Relaxed structures: P21/c Sr2B2O5(100) on Fm-3m CaF2(110)

1 cell of Sr2B2O5(100) on 3 of CaF2(110), with [010] along [001]; the film is strained by +1.7% and −2.6% in the plane and +0.6% along its normal. The learned potential PET-MAD placed the film on the substrate, for up to three pairs of terminations. DFT then relaxed up to 6 Å on each side of the interface, with the rest of the substrate held and the rest of the film rigid, and the same atoms of each slab alone.

The interface (24 B, 30 Ca, 60 F, 60 O and 24 Sr atoms), relaxed in r2SCAN+rVV10:
198
Lattice="0 5.4269 0 -11.5121 0 0 0 0 53.76" pbc="T T F"
F -11.509 1.426 6.599
F -7.672 1.426 6.599
F -3.835 1.426 6.599
F -11.509 4 6.607
F -7.671 4 6.607
F -3.834 4 6.607
Ca -9.591 2.713 6.787
Ca -5.753 2.713 6.787
Ca -1.916 2.713 6.787
Ca -11.511 0 8.458
Ca -7.673 0 8.458
Ca -3.836 0 8.458
F -9.591 1.349 8.561
F -5.754 1.349 8.561
F -1.917 1.349 8.561
F -9.591 4.078 8.563
F -5.754 4.078 8.563
F -1.916 4.078 8.563
F -11.511 1.355 10.445
F -7.673 1.355 10.445
F -3.836 1.355 10.445
F -7.674 4.071 10.446
F -3.836 4.071 10.446
F 0.001 4.071 10.446
Ca -9.593 2.713 10.48
Ca -5.755 2.713 10.48
Ca -1.918 2.713 10.48
Ca -7.675 0 12.374
Ca -3.837 0 12.374
Ca 0 0 12.374
F -9.593 1.357 12.374
F -5.756 1.357 12.374
F -1.919 1.357 12.374
F -9.593 4.07 12.374
F -5.756 4.07 12.374
F -1.919 4.07 12.374
F -7.675 1.357 14.293
F -3.837 1.357 14.293
F 0 1.357 14.293
Ca -9.593 2.713 14.293
Ca -5.756 2.713 14.293
Ca -1.919 2.713 14.293
F -7.675 4.07 14.293
F -3.837 4.07 14.293
F 0 4.07 14.293
Ca -7.675 0 16.212
Ca -3.837 0 16.212
Ca 0 0 16.212
F -9.593 1.357 16.212
F -5.756 1.357 16.212
F -1.919 1.357 16.212
F -9.593 4.07 16.212
F -5.756 4.07 16.212
F -1.919 4.07 16.212
F -7.675 1.357 18.131
F -3.837 1.357 18.131
F 0 1.357 18.131
Ca -9.593 2.713 18.131
Ca -5.756 2.713 18.131
Ca -1.919 2.713 18.131
F -7.675 4.07 18.131
F -3.837 4.07 18.131
F 0 4.07 18.131
Ca -0.029 0.025 20.015
F -9.575 1.354 19.995
F -9.607 4.104 20.006
Ca -7.649 5.415 19.985
Ca -3.835 0 20.117
F -5.692 1.348 20.088
F -1.986 1.399 20.102
F -5.708 4.047 20.062
F -1.972 4.09 20.078
F -7.66 1.323 21.842
F -11.485 1.48 21.802
F -7.634 3.999 21.827
Ca -9.604 2.764 21.886
F -0.053 4.176 21.915
Ca -5.759 2.618 22.057
Ca -1.913 2.821 22.067
F -3.95 4.03 22.148
F -3.797 1.307 22.266
F -9.649 4.198 23.618
Ca -7.8 5.345 23.618
Ca -11.354 0.308 23.723
F -9.347 1.516 23.825
F -1.926 4.718 23.862
F -5.988 1.191 24.002
F -1.204 2.062 24.075
F -6.13 3.9 24.056
Ca -4.118 5.198 24.142
Sr -7.52 2.49 25.871
O -3.893 3.535 25.872
O -10.947 5.221 25.903
Sr -1.353 3.561 25.968
O -8.527 4.936 25.996
B -9.899 4.366 26.054
O -3.118 1.278 26.347
B -4.189 2.283 26.33
O -10.007 3.076 26.372
O -5.363 1.82 26.784
B -7.861 5.142 27.302
B -2.165 1.051 27.418
O -8.04 0.936 27.843
O -7.109 4.123 27.754
Sr -4.713 4.97 27.839
O -2.038 5.193 27.821
Sr -10.574 1.294 27.909
O -1.458 2.1 27.904
Sr -6.937 2.286 29.632
O -4.623 3.33 29.624
O -10.449 2.923 29.659
Sr -1.234 3.937 29.775
O -4.716 0.96 29.878
O -10.502 5.276 29.911
B -4.089 2.146 30.037
B -9.874 4.088 30.062
O -2.875 2.312 30.741
O -8.648 3.895 30.738
O -7.778 0.622 31.53
B -1.934 1.512 31.47
B -7.696 4.696 31.458
O -2.063 0.163 31.555
Sr -10.166 1.506 31.723
Sr -4.434 4.735 31.733
O -0.938 2.28 31.985
O -6.717 3.925 31.991
O -10.496 5.016 33.35
O -4.76 1.231 33.353
Sr -7.045 2.002 33.608
Sr -1.265 4.21 33.6
O -9.429 2.892 33.803
O -3.634 3.35 33.778
B -3.762 2 33.862
B -9.513 4.244 33.876
O -2.818 1.201 34.586
O -8.559 5.044 34.593
B -1.619 1.386 35.312
B -7.36 4.842 35.315
O -0.993 2.576 35.449
O -6.791 3.633 35.472
Sr -10.28 1.297 35.584
Sr -4.495 4.942 35.577
O -6.768 0.573 35.729
O -1.089 0.215 35.757
O -4.158 3.302 37.333
O -9.989 2.938 37.358
Sr -6.477 2.216 37.5
Sr -0.749 3.999 37.506
O -4.25 0.939 37.633
O -9.966 5.304 37.614
B -3.624 2.129 37.772
B -9.396 4.095 37.77
O -2.423 2.312 38.493
O -8.195 3.895 38.49
B -1.482 1.512 39.222
B -7.244 4.696 39.21
O -1.611 0.163 39.306
O -7.326 0.622 39.281
Sr -9.714 1.506 39.475
Sr -3.982 4.735 39.484
O -0.486 2.28 39.737
O -6.264 3.925 39.742
O -4.308 1.231 41.104
O -10.043 5.016 41.101
Sr -6.593 2.002 41.36
Sr -0.813 4.21 41.351
O -3.182 3.35 41.53
B -3.31 2 41.613
O -8.977 2.892 41.554
B -9.061 4.244 41.627
O -2.365 1.201 42.338
O -8.107 5.044 42.344
B -1.161 1.381 43.06
B -6.904 4.849 43.068
O -0.567 2.58 43.238
O -6.317 3.645 43.232
Sr -9.821 1.284 43.295
Sr -4.05 4.949 43.287
O -0.593 0.209 43.461
O -6.33 0.588 43.475
O -9.369 2.957 44.976
O -3.601 3.285 44.977
Sr -5.977 2.23 45.292
Sr -0.229 4.006 45.291
O -3.693 0.94 45.361
O -9.457 5.3 45.368
B -3.11 2.146 45.526
B -8.872 4.093 45.524
O -7.817 3.845 46.447
O -2.063 2.394 46.458
B -0.952 1.533 46.903
B -6.71 4.708 46.897
O -1.136 0.205 46.952
O -6.896 0.608 46.955
Sr -9.094 1.585 47.022
Sr -3.338 4.662 47.023
O -11.354 2.243 47.144
O -5.598 3.999 47.133

The strained slab of P21/c Sr2B2O5(100) alone (24 B, 60 O and 24 Sr atoms), relaxed in r2SCAN+rVV10:
108
Lattice="0 5.4269 0 -11.5121 0 0 0 0 34.56" pbc="T T F"
O -5.387 1.292 6.662
O -11.143 4.953 6.663
Sr -7.645 1.94 6.79
Sr -1.889 4.306 6.79
B -4.28 2.002 6.925
O -9.842 2.916 6.876
O -4.087 3.33 6.876
B -10.036 4.243 6.927
O -3.181 1.136 7.385
O -8.936 5.109 7.388
B -2.119 1.386 8.295
B -7.872 4.86 8.295
Sr -10.766 1.292 8.529
O -1.534 2.594 8.452
O -7.285 3.653 8.451
Sr -5.005 4.954 8.529
O -1.621 0.246 8.841
O -7.373 0.574 8.84
O -10.409 2.932 10.337
O -4.632 3.323 10.35
Sr -6.925 2.244 10.525
Sr -1.186 4.004 10.529
O -4.668 0.95 10.582
O -10.43 5.303 10.589
B -9.839 4.099 10.749
B -4.069 2.147 10.754
O -2.862 2.323 11.476
O -8.635 3.906 11.473
B -1.922 1.524 12.205
B -7.684 4.707 12.193
O -2.05 0.175 12.289
O -7.766 0.633 12.264
Sr -10.153 1.518 12.458
Sr -4.422 4.747 12.467
O -0.926 2.291 12.72
O -6.704 3.936 12.726
O -4.748 1.243 14.088
O -10.483 5.027 14.084
Sr -7.032 2.014 14.343
Sr -1.253 4.221 14.334
O -9.417 2.903 14.537
O -3.621 3.361 14.513
B -3.749 2.012 14.597
B -9.501 4.255 14.61
O -2.805 1.212 15.321
O -8.547 5.055 15.328
B -1.607 1.397 16.047
B -7.348 4.853 16.049
O -0.981 2.587 16.184
O -6.779 3.644 16.207
Sr -10.267 1.308 16.319
Sr -4.482 4.953 16.312
O -1.077 0.226 16.492
O -6.755 0.584 16.463
O -9.977 2.949 18.093
O -4.145 3.313 18.068
Sr -6.464 2.227 18.235
Sr -0.737 4.01 18.241
O -9.954 5.315 18.349
O -4.238 0.951 18.368
B -3.612 2.14 18.507
B -9.384 4.106 18.505
O -2.41 2.323 19.227
O -8.183 3.906 19.225
B -7.231 4.707 19.945
O -1.598 0.175 20.041
O -7.314 0.633 20.016
B -1.47 1.524 19.956
Sr -9.701 1.518 20.21
Sr -3.97 4.747 20.219
O -0.473 2.291 20.472
O -6.252 3.936 20.477
O -4.296 1.243 21.839
O -10.031 5.027 21.836
Sr -6.58 2.014 22.095
Sr -0.801 4.221 22.086
B -3.297 2.012 22.348
O -8.964 2.903 22.289
O -3.169 3.361 22.265
B -9.049 4.255 22.362
O -2.353 1.212 23.072
O -8.095 5.055 23.079
B -1.148 1.393 23.795
B -6.892 4.86 23.802
Sr -9.808 1.295 24.03
O -0.555 2.591 23.972
O -6.305 3.656 23.966
Sr -4.038 4.96 24.022
O -0.58 0.221 24.196
O -6.317 0.599 24.21
O -9.356 2.968 25.711
O -3.589 3.296 25.711
Sr -5.965 2.242 26.026
Sr -0.216 4.017 26.025
O -3.681 0.951 26.095
O -9.445 5.311 26.103
B -3.097 2.158 26.261
B -8.86 4.104 26.259
O -2.05 2.405 27.192
O -7.805 3.856 27.182
B -0.939 1.545 27.638
B -6.698 4.719 27.632
O -1.124 0.216 27.686
O -6.884 0.62 27.69
Sr -9.082 1.596 27.757
Sr -3.325 4.673 27.758
O -11.342 2.254 27.879
O -5.586 4.011 27.868
